Relaxed structures: Fm-3m SrSe(100) on P42/mnm FeF2(001)

1 cell of SrSe(100) on 1 of FeF2(001), with [01-1] along [100]; the film is strained by +4.5% and +4.5% in the plane and −1.4% along its normal. The learned potential PET-MAD placed the film on the substrate, for up to three pairs of terminations. DFT then relaxed up to 6 Å on each side of the interface, with the rest of the substrate held and the rest of the film rigid, and the same atoms of each slab alone.

The interface (28 F, 14 Fe, 6 Se and 6 Sr atoms), relaxed in r2SCAN+rVV10:
54
Lattice="4.6183 0 0 0 4.6183 0 0 0 53.76" pbc="T T F"
F 3.611 1.003 7.447
F 1.008 3.615 7.448
Fe 2.311 2.31 7.664
Fe 0 0.001 8.942
F 1.37 1.374 9.14
F 3.249 3.243 9.141
F 3.713 0.908 10.629
F 0.909 3.716 10.628
Fe 2.308 2.31 10.704
Fe 0 0 12.226
F 1.391 1.391 12.226
F 3.227 3.227 12.226
F 3.7 0.918 13.891
Fe 2.309 2.309 13.891
F 0.918 3.7 13.891
Fe 0 0 15.556
F 1.391 1.391 15.556
F 3.227 3.227 15.556
F 3.7 0.918 17.221
Fe 2.309 2.309 17.221
F 0.918 3.7 17.221
Fe 0 0 18.887
F 1.391 1.391 18.887
F 3.227 3.227 18.887
F 3.7 0.918 20.552
Fe 2.309 2.309 20.552
F 0.918 3.7 20.552
Fe 0 0 22.217
F 1.391 1.391 22.217
F 3.227 3.227 22.217
F 3.7 0.918 23.883
Fe 2.309 2.309 23.883
F 0.918 3.7 23.883
Fe 0 0 25.519
F 1.39 1.391 25.524
F 3.229 3.228 25.524
F 3.711 0.911 27.171
Fe 2.309 2.31 27.168
F 0.909 3.711 27.172
Fe 0 0.002 28.828
F 1.395 1.395 28.792
F 3.225 3.226 28.792
Sr 2.307 2.314 30.916
Se 4.615 0.005 31.228
Se 2.307 2.315 34.117
Sr 4.617 0.006 34.202
Se 4.617 0.007 37.232
Sr 2.308 2.316 37.232
Sr 4.617 0.007 40.315
Se 2.308 2.316 40.315
Se 4.614 0.008 43.39
Sr 2.316 2.322 43.416
Sr 0 0.008 46.406
Se 2.306 2.317 46.49

The strained slab of Fm-3m SrSe(100) alone (6 Se and 6 Sr atoms), relaxed in r2SCAN+rVV10:
12
Lattice="4.6183 0 0 0 4.6183 0 0 0 28.8" pbc="T T F"
Se 4.616 0.012 6.684
Sr 2.311 2.319 6.769
Sr 0.002 0.01 9.754
Se 2.307 2.322 9.783
Se 4.618 0.01 12.857
Sr 2.308 2.319 12.857
Sr 4.618 0.01 15.94
Se 2.308 2.319 15.94
Se 4.614 0.011 19.016
Sr 2.317 2.325 19.041
Sr 0.001 0.011 22.032
Se 2.307 2.32 22.116
